Relaxed structures from a DFT study of a neutral N atom on Si's site in H-covered Si(110)

They can include metastable forms and reference structures, such as a clean host or a free molecule. Learned potentials proposed many of the starting structures, and made any amorphous part.

A slab (H24NSi107, net moment 1 μB), relaxed in r2SCAN+rVV10 with the first 24 atoms held:
132
Lattice="11.5311 0 0 0 10.8716 0 0 0 30" pbc="T T F"
H 0 0.499 6
H 3.844 0.499 6
H 7.687 0.499 6
H 1.922 3.578 6
H 5.766 3.578 6
H 9.609 3.578 6
H 0 5.934 6
H 3.844 5.934 6
H 7.687 5.934 6
H 1.922 9.014 6
H 5.766 9.014 6
H 9.609 9.014 6
Si 0 1.359 7.217
Si 3.844 1.359 7.217
Si 7.687 1.359 7.217
Si 1.922 2.718 7.217
Si 5.766 2.718 7.217
Si 9.609 2.718 7.217
Si 0 6.795 7.217
Si 3.844 6.795 7.217
Si 7.687 6.795 7.217
Si 1.922 8.154 7.217
Si 5.766 8.154 7.217
Si 9.609 8.154 7.217
Si 3.844 0.003 9.129
Si 7.687 0.003 9.129
Si 1.921 4.076 9.129
Si 5.766 4.072 9.145
Si 9.611 4.076 9.129
Si 0 5.434 9.129
Si 3.845 5.431 9.129
Si 7.686 5.431 9.129
Si 1.924 9.515 9.129
Si 5.766 9.517 9.126
Si 9.607 9.515 9.129
Si 0 10.87 9.128
Si 3.843 1.364 11.048
Si 7.688 1.363 11.048
Si 1.917 2.719 11.05
Si 9.614 2.719 11.05
Si 0 6.799 11.043
Si 3.846 6.793 11.044
Si 7.685 6.793 11.044
Si 1.925 8.152 11.046
Si 5.766 8.153 11.039
Si 9.606 8.152 11.046
Si 0 1.35 11.052
Si 5.766 2.72 11.084
Si 1.917 4.09 12.963
Si 5.765 4.081 13.025
Si 9.613 4.09 12.963
Si 3.846 5.438 12.966
Si 7.685 5.438 12.966
Si 0 5.461 12.975
Si 1.933 9.499 12.973
Si 5.766 9.507 12.959
Si 9.598 9.499 12.973
Si 0 10.854 12.972
Si 3.845 10.867 12.958
Si 7.686 10.867 12.958
Si 0 1.371 14.87
Si 3.847 1.365 14.867
Si 7.684 1.365 14.866
Si 1.924 2.727 14.875
Si 9.607 2.727 14.875
Si 0 6.837 14.896
Si 3.872 6.757 14.906
Si 7.659 6.757 14.906
Si 5.766 8.149 14.881
Si 1.959 8.16 14.913
Si 9.572 8.161 14.913
Si 5.766 2.713 14.968
Si 0 0.014 16.786
Si 3.893 0.084 16.825
Si 7.637 0.085 16.825
Si 1.918 4.09 16.792
Si 9.614 4.091 16.792
Si 3.891 5.366 16.831
Si 7.641 5.367 16.83
Si 0 5.454 16.789
Si 5.765 9.535 16.78
Si 1.954 9.576 16.807
Si 9.576 9.577 16.808
Si 5.767 3.903 17.031
N 5.768 2.751 18.638
Si 0 1.368 18.696
Si 4.07 1.562 18.678
Si 7.459 1.564 18.678
Si 1.977 2.717 18.69
Si 9.553 2.718 18.69
Si 0 6.831 18.692
Si 3.839 6.813 18.672
Si 7.693 6.813 18.672
Si 1.928 8.182 18.687
Si 5.766 8.168 18.692
Si 9.603 8.183 18.687
Si 5.767 3.882 20.209
Si 3.899 0.092 20.549
Si 7.631 0.093 20.548
Si 3.895 5.343 20.489
Si 7.637 5.344 20.49
Si 0 0.014 20.611
Si 1.914 4.088 20.585
Si 9.618 4.089 20.585
Si 0 5.46 20.598
Si 5.765 9.534 20.609
Si 1.963 9.579 20.568
Si 9.567 9.58 20.567
Si 5.766 2.731 22.264
Si 3.886 6.714 22.412
Si 7.645 6.715 22.413
Si 1.992 8.131 22.431
Si 9.539 8.132 22.43
Si 0 1.388 22.517
Si 3.857 1.406 22.486
Si 7.674 1.406 22.487
Si 1.924 2.733 22.505
Si 9.608 2.733 22.505
Si 0 6.873 22.47
Si 5.765 8.106 22.476
H 5.765 3.86 23.247
H 0 0.521 23.736
H 3.926 0.553 23.711
H 7.606 0.552 23.711
H 1.93 3.605 23.72
H 9.602 3.605 23.72
H 3.855 5.883 23.654
H 7.677 5.884 23.655
H -0.001 6.038 23.712
H 2.087 8.935 23.689
H 5.765 8.911 23.735
H 9.445 8.936 23.689

A slab (H24NSi107, net moment 1 μB), relaxed in r2SCAN+rVV10 with the first 24 atoms held:
132
Lattice="11.5311 0 0 0 10.8716 0 0 0 30" pbc="T T F"
H 0 0.499 6
H 3.844 0.499 6
H 7.687 0.499 6
H 1.922 3.578 6
H 5.766 3.578 6
H 9.609 3.578 6
H 0 5.934 6
H 3.844 5.934 6
H 7.687 5.934 6
H 1.922 9.014 6
H 5.766 9.014 6
H 9.609 9.014 6
Si 0 1.359 7.217
Si 3.844 1.359 7.217
Si 7.687 1.359 7.217
Si 1.922 2.718 7.217
Si 5.766 2.718 7.217
Si 9.609 2.718 7.217
Si 0 6.795 7.217
Si 3.844 6.795 7.217
Si 7.687 6.795 7.217
Si 1.922 8.154 7.217
Si 5.766 8.154 7.217
Si 9.609 8.154 7.217
Si 0 0 9.13
Si 3.844 0.001 9.126
Si 7.688 0.001 9.126
Si 1.92 4.075 9.131
Si 5.766 4.077 9.135
Si 9.611 4.075 9.131
Si 0 5.434 9.129
Si 3.843 5.434 9.134
Si 7.688 5.434 9.134
Si 1.922 9.515 9.129
Si 5.766 9.516 9.128
Si 9.609 9.515 9.129
Si 3.843 1.363 11.04
Si 7.688 1.363 11.04
Si 0 6.798 11.044
Si 1.922 8.153 11.046
Si 5.766 8.154 11.043
Si 9.609 8.153 11.046
Si 0 1.345 11.06
Si 1.916 2.717 11.053
Si 5.766 2.72 11.059
Si 9.615 2.717 11.053
Si 3.844 6.798 11.054
Si 7.687 6.798 11.054
Si 3.841 10.867 12.948
Si 7.69 10.867 12.948
Si 1.918 4.091 12.967
Si 5.766 4.09 12.98
Si 9.613 4.091 12.967
Si 3.844 5.442 12.98
Si 7.687 5.442 12.98
Si 0 5.459 12.975
Si 1.935 9.493 12.978
Si 5.766 9.508 12.964
Si 9.596 9.493 12.978
Si 0 10.851 12.986
Si 3.844 1.369 14.848
Si 7.687 1.369 14.848
Si 0 1.382 14.879
Si 1.925 2.739 14.887
Si 5.766 2.718 14.893
Si 9.606 2.739 14.887
Si 3.884 6.742 14.945
Si 7.647 6.742 14.945
Si 0 6.836 14.894
Si 1.96 8.149 14.92
Si 5.766 8.143 14.885
Si 9.571 8.149 14.92
Si 0 0.048 16.808
Si 3.874 0.056 16.786
Si 7.657 0.056 16.786
Si 1.917 4.128 16.798
Si 9.614 4.128 16.798
Si 0 5.492 16.81
Si 5.766 9.532 16.776
Si 1.937 9.574 16.804
Si 9.594 9.574 16.804
Si 3.915 5.349 16.893
Si 7.616 5.349 16.893
Si 5.766 3.792 16.999
N 5.766 2.454 18.253
Si 4.173 1.574 18.572
Si 7.358 1.574 18.572
Si 0 1.461 18.696
Si 2.039 2.793 18.707
Si 9.492 2.793 18.707
Si 3.856 6.83 18.734
Si 7.675 6.83 18.734
Si 0 6.875 18.719
Si 1.943 8.214 18.708
Si 5.766 8.204 18.718
Si 9.588 8.214 18.708
Si 3.949 0.199 20.523
Si 7.582 0.199 20.523
Si 1.983 9.698 20.534
Si 9.548 9.698 20.534
Si 0 0.1 20.584
Si 1.933 4.157 20.638
Si 9.598 4.157 20.638
Si 0 5.517 20.634
Si 5.765 9.59 20.625
Si 3.826 5.548 20.699
Si 7.705 5.548 20.699
Si 5.765 4.276 20.878
Si 0 1.432 22.519
Si 3.856 1.446 22.515
Si 7.675 1.446 22.515
Si 1.923 2.774 22.535
Si 9.608 2.774 22.535
Si 0 7.018 22.457
Si 1.938 8.363 22.475
Si 9.593 8.363 22.475
Si 3.815 6.966 22.574
Si 7.716 6.966 22.574
Si 5.765 8.266 22.564
Si 5.765 2.789 22.675
H 0 0.548 23.723
H 3.818 0.488 23.662
H 7.713 0.488 23.662
H 0 6.238 23.734
H 1.879 9.229 23.692
H 9.652 9.23 23.692
H 1.921 3.636 23.757
H 9.61 3.636 23.757
H 3.762 6.124 23.808
H 7.769 6.124 23.808
H 5.766 9.165 23.759
H 5.765 3.534 23.973

A slab (H24NSi107, net moment 1 μB), relaxed in r2SCAN+rVV10 with the first 24 atoms held:
132
Lattice="11.5311 0 0 0 10.8716 0 0 0 30" pbc="T T F"
H 0 0.499 6
H 3.844 0.499 6
H 7.687 0.499 6
H 1.922 3.578 6
H 5.766 3.578 6
H 9.609 3.578 6
H 0 5.934 6
H 3.844 5.934 6
H 7.687 5.934 6
H 1.922 9.014 6
H 5.766 9.014 6
H 9.609 9.014 6
Si 0 1.359 7.217
Si 3.844 1.359 7.217
Si 7.687 1.359 7.217
Si 1.922 2.718 7.217
Si 5.766 2.718 7.217
Si 9.609 2.718 7.217
Si 0 6.795 7.217
Si 3.844 6.795 7.217
Si 7.687 6.795 7.217
Si 1.922 8.154 7.217
Si 5.766 8.154 7.217
Si 9.609 8.154 7.217
Si 3.847 0.001 9.128
Si 7.684 0.001 9.128
Si 1.918 4.076 9.13
Si 9.613 4.076 9.131
Si 0 5.443 9.133
Si 3.845 5.43 9.127
Si 7.686 5.43 9.127
Si 1.925 9.516 9.127
Si 5.766 9.516 9.123
Si 9.606 9.516 9.127
Si 0 10.867 9.125
Si 5.766 4.07 9.156
Si 3.847 1.358 11.048
Si 7.684 1.358 11.048
Si 1.918 2.704 11.042
Si 9.613 2.704 11.042
Si 0 6.813 11.05
Si 3.847 6.797 11.036
Si 7.684 6.797 11.036
Si 5.765 8.158 11.038
Si 0 1.334 11.053
Si 5.766 2.714 11.103
Si 1.935 8.165 11.051
Si 9.596 8.165 11.051
Si 0 5.425 12.947
Si 3.849 5.429 12.945
Si 7.682 5.429 12.946
Si 3.873 0.038 12.988
Si 7.657 0.038 12.988
Si 1.925 4.07 12.952
Si 9.606 4.07 12.952
Si 1.961 9.504 12.99
Si 5.765 9.516 12.958
Si 9.57 9.504 12.99
Si 0 10.826 12.971
Si 5.765 4.08 13.052
Si 0 1.342 14.859
Si 3.892 1.43 14.913
Si 7.639 1.43 14.913
Si 1.919 2.703 14.865
Si 9.612 2.703 14.865
Si 3.898 6.707 14.907
Si 7.634 6.707 14.907
Si 0 6.779 14.863
Si 1.957 8.088 14.885
Si 5.766 8.132 14.857
Si 9.574 8.088 14.885
Si 5.765 2.896 15.124
N 5.765 4.042 16.749
Si 1.985 4.07 16.765
Si 9.546 4.07 16.765
Si 4.081 5.224 16.76
Si 7.45 5.225 16.76
Si 0 5.415 16.765
Si 1.928 9.491 16.757
Si 5.765 9.502 16.765
Si 9.603 9.491 16.757
Si 0 10.841 16.76
Si 3.84 10.86 16.757
Si 7.691 10.86 16.757
Si 5.765 2.899 18.358
Si 3.891 1.434 18.597
Si 7.64 1.434 18.596
Si 3.894 6.706 18.616
Si 7.637 6.706 18.617
Si 1.956 8.087 18.629
Si 9.575 8.087 18.629
Si 0 1.343 18.662
Si 1.917 2.707 18.667
Si 9.613 2.707 18.667
Si 0 6.777 18.669
Si 5.765 8.127 18.672
Si 5.765 4.091 20.411
Si 3.877 0.04 20.52
Si 7.654 0.04 20.519
Si 1.966 9.506 20.517
Si 9.565 9.506 20.517
Si 0 10.818 20.541
Si 1.921 4.068 20.588
Si 9.609 4.068 20.588
Si 0 5.431 20.595
Si 3.846 5.43 20.579
Si 7.685 5.43 20.579
Si 5.765 9.514 20.568
Si 5.765 2.721 22.328
Si 3.858 1.373 22.446
Si 7.673 1.373 22.446
Si 0 1.312 22.459
Si 1.912 2.676 22.479
Si 9.619 2.676 22.479
Si 3.85 6.807 22.482
Si 7.681 6.807 22.482
Si 0 6.851 22.469
Si 1.945 8.173 22.454
Si 5.765 8.158 22.487
Si 9.586 8.173 22.454
H 5.765 3.703 23.459
H 0 0.452 23.681
H 3.923 0.504 23.66
H 7.608 0.504 23.66
H 1.893 3.525 23.711
H 9.638 3.525 23.711
H 3.839 5.946 23.704
H 7.691 5.946 23.704
H 0 6.016 23.71
H 5.765 9.021 23.707
H 1.952 9.053 23.662
H 9.579 9.053 23.662

A slab (H24NSi107, net moment 1 μB), relaxed in r2SCAN+rVV10 with the first 24 atoms held:
132
Lattice="11.5311 0 0 0 10.8716 0 0 0 30" pbc="T T F"
H 0 0.499 6
H 3.844 0.499 6
H 7.687 0.499 6
H 1.922 3.578 6
H 5.766 3.578 6
H 9.609 3.578 6
H 0 5.934 6
H 3.844 5.934 6
H 7.687 5.934 6
H 1.922 9.014 6
H 5.766 9.014 6
H 9.609 9.014 6
Si 0 1.359 7.217
Si 3.844 1.359 7.217
Si 7.687 1.359 7.217
Si 1.922 2.718 7.217
Si 5.766 2.718 7.217
Si 9.609 2.718 7.217
Si 0 6.795 7.217
Si 3.844 6.795 7.217
Si 7.687 6.795 7.217
Si 1.922 8.154 7.217
Si 5.766 8.154 7.217
Si 9.609 8.154 7.217
Si 1.917 4.077 9.132
Si 5.766 4.074 9.138
Si 9.614 4.077 9.132
Si 0 5.448 9.14
Si 3.843 5.431 9.123
Si 7.688 5.431 9.123
Si 1.922 9.514 9.129
Si 5.766 9.514 9.126
Si 9.609 9.514 9.129
Si 0 10.867 9.125
Si 3.844 10.869 9.132
Si 7.687 10.869 9.132
Si 1.918 2.704 11.043
Si 9.613 2.704 11.043
Si 3.842 6.799 11.03
Si 7.689 6.799 11.03
Si 5.766 8.158 11.043
Si 0 1.337 11.052
Si 3.844 1.354 11.055
Si 7.687 1.354 11.055
Si 5.766 2.705 11.059
Si 0 6.815 11.065
Si 1.936 8.172 11.058
Si 9.595 8.172 11.058
Si 3.844 5.424 12.93
Si 7.687 5.424 12.93
Si 3.883 0.055 13.019
Si 7.648 0.055 13.019
Si 1.925 4.055 12.963
Si 5.766 4.075 12.975
Si 9.606 4.055 12.963
Si 0 5.41 12.957
Si 1.96 9.518 13
Si 5.766 9.525 12.962
Si 9.571 9.518 13
Si 0 10.831 12.969
Si 0 1.303 14.884
Si 1.916 2.669 14.874
Si 9.615 2.669 14.874
Si 0 6.747 14.885
Si 3.874 6.739 14.867
Si 7.657 6.739 14.867
Si 1.937 8.089 14.884
Si 5.766 8.132 14.85
Si 9.594 8.089 14.884
Si 3.914 1.445 14.967
Si 7.617 1.445 14.967
Si 5.766 3.003 15.083
N 5.766 4.345 16.338
Si 4.171 5.228 16.66
Si 7.36 5.228 16.66
Si 2.037 4.013 16.779
Si 9.494 4.013 16.779
Si 0 5.349 16.783
Si 1.94 9.443 16.79
Si 9.591 9.443 16.79
Si 5.766 9.453 16.793
Si 0 10.783 16.786
Si 3.853 10.824 16.798
Si 7.678 10.824 16.798
Si 3.942 6.597 18.626
Si 7.589 6.597 18.626
Si 1.979 7.983 18.642
Si 9.552 7.983 18.642
Si 0 1.279 18.687
Si 3.83 1.251 18.744
Si 7.701 1.251 18.744
Si 1.933 2.634 18.693
Si 9.598 2.634 18.693
Si 0 6.698 18.689
Si 5.765 8.071 18.708
Si 5.766 2.532 18.864
Si 1.923 3.977 20.618
Si 9.608 3.977 20.618
Si 0 5.337 20.613
Si 3.856 5.323 20.611
Si 7.675 5.323 20.611
Si 1.942 9.347 20.581
Si 9.589 9.347 20.581
Si 5.765 9.408 20.636
Si 0 10.706 20.553
Si 3.833 10.746 20.647
Si 7.697 10.746 20.647
Si 5.765 3.96 20.699
Si 0 1.202 22.472
Si 1.903 2.579 22.509
Si 9.628 2.579 22.509
Si 0 6.682 22.536
Si 3.843 6.694 22.519
Si 7.688 6.694 22.519
Si 1.917 8.026 22.522
Si 5.765 8.033 22.539
Si 9.614 8.026 22.522
Si 3.83 1.245 22.555
Si 7.701 1.245 22.555
Si 5.765 2.573 22.598
H 0 0.346 23.698
H 1.849 3.431 23.736
H 9.682 3.431 23.736
H 0 5.801 23.744
H 3.842 5.798 23.717
H 7.689 5.798 23.717
H 1.921 8.927 23.715
H 9.61 8.927 23.715
H 3.798 0.379 23.773
H 7.733 0.379 23.773
H 5.765 3.401 23.845
H 5.765 8.9 23.757

A slab (H24NSi107, net moment 1 μB), relaxed in r2SCAN+rVV10 with the first 24 atoms held:
132
Lattice="11.5311 0 0 0 10.8716 0 0 0 30" pbc="T T F"
H 0 0.499 6
H 3.844 0.499 6
H 7.687 0.499 6
H 1.922 3.578 6
H 5.766 3.578 6
H 9.609 3.578 6
H 0 5.934 6
H 3.844 5.934 6
H 7.687 5.934 6
H 1.922 9.014 6
H 5.766 9.014 6
H 9.609 9.014 6
Si 0 1.359 7.217
Si 3.844 1.359 7.217
Si 7.687 1.359 7.217
Si 1.922 2.718 7.217
Si 5.766 2.718 7.217
Si 9.609 2.718 7.217
Si 0 6.795 7.217
Si 3.844 6.795 7.217
Si 7.687 6.795 7.217
Si 1.922 8.154 7.217
Si 5.766 8.154 7.217
Si 9.609 8.154 7.217
Si 3.873 0.035 9.148
Si 7.658 0.035 9.148
Si 1.925 4.074 9.121
Si 9.606 4.074 9.121
Si 0 5.423 9.115
Si 3.852 5.424 9.112
Si 7.679 5.424 9.112
Si 1.955 9.505 9.144
Si 5.766 9.517 9.121
Si 9.576 9.506 9.144
Si 0 10.837 9.123
Si 5.765 4.068 9.186
Si 0 1.339 11.019
Si 1.918 2.699 11.025
Si 9.613 2.699 11.025
Si 0 6.785 11.021
Si 1.958 8.092 11.042
Si 5.766 8.133 11.017
Si 9.573 8.092 11.042
Si 3.89 1.426 11.072
Si 7.641 1.427 11.072
Si 3.9 6.708 11.065
Si 7.632 6.709 11.065
Si 5.765 2.891 11.268
N 5.764 4.047 12.902
Si 1.988 4.069 12.92
Si 9.544 4.07 12.92
Si 4.088 5.222 12.916
Si 7.444 5.224 12.916
Si 0 5.415 12.918
Si 1.931 9.49 12.918
Si 5.766 9.503 12.924
Si 9.6 9.491 12.918
Si 0 10.836 12.919
Si 3.842 10.861 12.92
Si 7.689 10.861 12.92
Si 5.765 2.901 14.536
Si 0 1.342 14.819
Si 3.893 1.433 14.761
Si 7.638 1.434 14.761
Si 1.919 2.704 14.818
Si 9.612 2.704 14.818
Si 3.899 6.703 14.772
Si 7.632 6.704 14.772
Si 0 6.778 14.819
Si 1.958 8.085 14.79
Si 5.766 8.13 14.829
Si 9.573 8.085 14.79
Si 5.766 4.079 16.61
Si 3.874 0.037 16.687
Si 7.657 0.038 16.687
Si 1.924 4.069 16.732
Si 9.607 4.069 16.732
Si 0 5.425 16.736
Si 3.849 5.429 16.734
Si 7.683 5.429 16.734
Si 1.961 9.504 16.683
Si 5.766 9.516 16.727
Si 9.57 9.504 16.684
Si 0 10.826 16.707
Si 0 1.329 18.63
Si 3.847 1.354 18.63
Si 7.685 1.354 18.63
Si 1.917 2.701 18.641
Si 5.766 2.709 18.551
Si 9.614 2.701 18.641
Si 0 6.816 18.631
Si 3.845 6.8 18.642
Si 7.686 6.8 18.642
Si 1.934 8.169 18.627
Si 5.766 8.16 18.65
Si 9.597 8.169 18.627
Si 5.766 4.075 20.482
Si 0 5.447 20.55
Si 3.843 5.429 20.547
Si 7.688 5.429 20.547
Si 3.847 0.001 20.556
Si 7.684 0.001 20.556
Si 1.916 4.075 20.551
Si 9.616 4.075 20.551
Si 1.926 9.513 20.557
Si 5.766 9.511 20.572
Si 9.605 9.513 20.557
Si 0 10.865 20.564
Si 5.766 2.724 22.407
Si 0 1.368 22.47
Si 3.847 1.381 22.456
Si 7.685 1.381 22.456
Si 1.919 2.715 22.467
Si 9.612 2.715 22.467
Si 0 6.804 22.467
Si 3.846 6.787 22.465
Si 7.685 6.787 22.465
Si 1.929 8.138 22.463
Si 5.766 8.132 22.475
Si 9.603 8.138 22.463
H 5.766 3.639 23.591
H 0 0.498 23.686
H 3.868 0.518 23.677
H 7.663 0.518 23.676
H 1.921 3.586 23.682
H 9.611 3.586 23.682
H 0 5.929 23.68
H 3.84 5.916 23.68
H 7.691 5.916 23.68
H 1.937 9.011 23.677
H 5.766 8.994 23.697
H 9.595 9.011 23.677

A slab (H24NSi107, net moment 1 μB), relaxed in r2SCAN+rVV10 with the first 24 atoms held:
132
Lattice="11.5311 0 0 0 10.8716 0 0 0 30" pbc="T T F"
H 0 0.499 6
H 3.844 0.499 6
H 7.687 0.499 6
H 1.922 3.578 6
H 5.766 3.578 6
H 9.609 3.578 6
H 0 5.934 6
H 3.844 5.934 6
H 7.687 5.934 6
H 1.922 9.014 6
H 5.766 9.014 6
H 9.609 9.014 6
Si 0 1.359 7.217
Si 3.844 1.359 7.217
Si 7.687 1.359 7.217
Si 1.922 2.718 7.217
Si 5.766 2.718 7.217
Si 9.609 2.718 7.217
Si 0 6.795 7.217
Si 3.844 6.795 7.217
Si 7.687 6.795 7.217
Si 1.922 8.154 7.217
Si 5.766 8.154 7.217
Si 9.609 8.154 7.217
Si 1.925 4.059 9.132
Si 5.766 4.076 9.133
Si 9.606 4.059 9.132
Si 0 5.412 9.117
Si 3.845 5.422 9.104
Si 7.686 5.422 9.104
Si 1.953 9.514 9.147
Si 5.766 9.527 9.121
Si 9.578 9.514 9.147
Si 0 10.838 9.121
Si 3.88 0.05 9.169
Si 7.651 0.05 9.169
Si 0 1.3 11.044
Si 1.915 2.666 11.035
Si 9.617 2.666 11.035
Si 0 6.75 11.041
Si 3.873 6.745 11.031
Si 7.658 6.745 11.03
Si 1.934 8.094 11.038
Si 5.766 8.135 11.009
Si 9.597 8.094 11.038
Si 3.911 1.439 11.118
Si 7.621 1.439 11.118
Si 5.766 2.995 11.234
N 5.766 4.347 12.482
Si 4.171 5.227 12.817
Si 7.361 5.227 12.817
Si 2.037 4.011 12.937
Si 9.494 4.011 12.937
Si 0 5.348 12.937
Si 1.939 9.442 12.948
Si 9.593 9.442 12.948
Si 0 10.784 12.949
Si 5.766 9.454 12.95
Si 3.851 10.822 12.952
Si 7.68 10.822 12.952
Si 3.94 6.597 14.783
Si 7.591 6.597 14.783
Si 0 6.695 14.845
Si 1.977 7.983 14.802
Si 9.554 7.983 14.802
Si 0 1.278 14.852
Si 3.833 1.25 14.896
Si 7.698 1.251 14.895
Si 1.934 2.631 14.851
Si 9.597 2.631 14.851
Si 5.766 8.069 14.861
Si 5.766 2.535 14.99
Si 1.94 9.346 16.747
Si 9.591 9.346 16.747
Si 0 10.713 16.73
Si 1.925 3.974 16.776
Si 5.766 3.958 16.821
Si 9.606 3.974 16.776
Si 0 5.332 16.771
Si 3.857 5.322 16.767
Si 7.674 5.322 16.767
Si 5.765 9.403 16.791
Si 3.834 10.742 16.797
Si 7.697 10.742 16.797
Si 0 1.209 18.665
Si 3.837 1.235 18.709
Si 7.694 1.236 18.709
Si 1.914 2.591 18.685
Si 5.765 2.585 18.727
Si 9.617 2.591 18.685
Si 0 6.67 18.703
Si 3.846 6.676 18.691
Si 7.685 6.676 18.691
Si 1.92 8.028 18.696
Si 5.765 8.037 18.705
Si 9.611 8.028 18.696
Si 1.917 3.945 20.611
Si 5.765 3.949 20.641
Si 9.613 3.945 20.611
Si 0 5.308 20.619
Si 3.842 5.305 20.607
Si 7.689 5.305 20.607
Si 1.921 9.39 20.614
Si 5.765 9.394 20.625
Si 9.61 9.39 20.614
Si 0 10.749 20.606
Si 3.841 10.751 20.63
Si 7.69 10.751 20.63
Si 0 1.243 22.519
Si 3.842 1.244 22.542
Si 7.689 1.244 22.542
Si 1.92 2.586 22.528
Si 9.611 2.586 22.528
Si 0 6.677 22.528
Si 3.84 6.675 22.517
Si 7.691 6.675 22.517
Si 1.92 8.02 22.523
Si 5.765 8.013 22.526
Si 9.611 8.02 22.523
Si 5.765 2.586 22.555
H 0 0.361 23.726
H 1.911 3.466 23.737
H 9.62 3.466 23.737
H 0 5.808 23.745
H 3.838 5.799 23.729
H 7.693 5.799 23.729
H 1.925 8.894 23.736
H 5.765 8.876 23.747
H 9.606 8.894 23.736
H 3.834 0.372 23.756
H 7.697 0.372 23.756
H 5.765 3.447 23.777

A slab (H23NSi107), relaxed in r2SCAN+rVV10 with the first 24 atoms held:
131
Lattice="11.5311 0 0 0 10.8716 0 0 0 30" pbc="T T F"
H 0 0.499 6
H 3.844 0.499 6
H 7.687 0.499 6
H 1.922 3.578 6
H 5.766 3.578 6
H 9.609 3.578 6
H 0 5.934 6
H 3.844 5.934 6
H 7.687 5.934 6
H 1.922 9.014 6
H 5.766 9.014 6
H 9.609 9.014 6
Si 0 1.359 7.217
Si 3.844 1.359 7.217
Si 7.687 1.359 7.217
Si 1.922 2.718 7.217
Si 5.766 2.718 7.217
Si 9.609 2.718 7.217
Si 0 6.795 7.217
Si 3.844 6.795 7.217
Si 7.687 6.795 7.217
Si 1.922 8.154 7.217
Si 5.766 8.154 7.217
Si 9.609 8.154 7.217
Si 0 -0.001 9.131
Si 1.921 4.078 9.13
Si 5.766 4.079 9.128
Si 9.61 4.078 9.13
Si 0 5.436 9.131
Si 3.843 5.436 9.131
Si 7.688 5.436 9.131
Si 1.921 9.513 9.132
Si 5.766 9.512 9.13
Si 9.61 9.513 9.132
Si 3.843 10.87 9.128
Si 7.688 10.87 9.128
Si 3.843 1.36 11.045
Si 7.688 1.36 11.045
Si 1.921 2.717 11.048
Si 5.766 2.718 11.044
Si 9.61 2.717 11.048
Si 5.766 8.153 11.049
Si 0 1.359 11.051
Si 0 6.795 11.051
Si 3.843 6.795 11.052
Si 7.688 6.795 11.052
Si 1.921 8.154 11.053
Si 9.61 8.154 11.053
Si 0 0.002 12.975
Si 3.842 0.003 12.966
Si 7.689 0.003 12.966
Si 1.919 4.073 12.971
Si 5.765 4.077 12.963
Si 9.612 4.073 12.971
Si 0 5.435 12.972
Si 3.841 5.434 12.974
Si 7.69 5.434 12.974
Si 1.921 9.514 12.976
Si 5.765 9.516 12.968
Si 9.61 9.514 12.976
Si 0 1.347 14.907
Si 3.841 1.363 14.885
Si 7.69 1.363 14.885
Si 1.915 2.719 14.896
Si 5.765 2.72 14.882
Si 9.616 2.719 14.896
Si 0 6.795 14.893
Si 3.841 6.797 14.894
Si 7.69 6.797 14.894
Si 1.92 8.154 14.898
Si 5.765 8.152 14.885
Si 9.611 8.154 14.898
Si 1.915 4.086 16.814
Si 5.765 4.096 16.789
Si 9.616 4.086 16.814
Si 3.838 5.442 16.818
Si 7.693 5.442 16.818
Si 0 5.462 16.832
Si 1.931 9.496 16.833
Si 5.765 9.507 16.804
Si 9.6 9.496 16.833
Si 0 10.854 16.835
Si 3.841 10.864 16.795
Si 7.69 10.864 16.795
Si 0 1.364 18.742
Si 3.849 1.356 18.701
Si 7.682 1.356 18.701
Si 1.925 2.721 18.727
Si 5.765 2.72 18.682
Si 9.606 2.721 18.727
Si 5.765 8.141 18.722
Si 0 6.841 18.757
Si 3.869 6.76 18.771
Si 7.662 6.76 18.771
Si 1.955 8.167 18.787
Si 9.576 8.167 18.787
Si 1.916 4.107 20.63
Si 9.615 4.107 20.63
Si 5.765 9.508 20.626
Si 0 0.033 20.684
Si 3.893 0.052 20.658
Si 7.638 0.052 20.658
Si 5.765 3.877 20.724
Si 3.894 5.367 20.697
Si 7.637 5.367 20.697
Si 0 5.465 20.655
Si 1.946 9.57 20.703
Si 9.585 9.57 20.703
N 5.765 2.599 21.978
Si 4.246 1.677 22.349
Si 7.285 1.677 22.349
Si 2.054 2.762 22.533
Si 9.477 2.762 22.533
Si 5.765 8.152 22.546
Si 0 1.44 22.572
Si 0 6.826 22.57
Si 3.856 6.791 22.572
Si 7.674 6.791 22.572
Si 1.939 8.15 22.578
Si 9.591 8.15 22.578
H 4.514 1.009 23.653
H 7.017 1.009 23.653
H 2.04 3.662 23.727
H 9.491 3.662 23.727
H 0 0.571 23.788
H 0 5.95 23.782
H 3.867 5.959 23.814
H 7.664 5.959 23.814
H 1.963 8.991 23.816
H 5.765 9.035 23.754
H 9.568 8.991 23.816
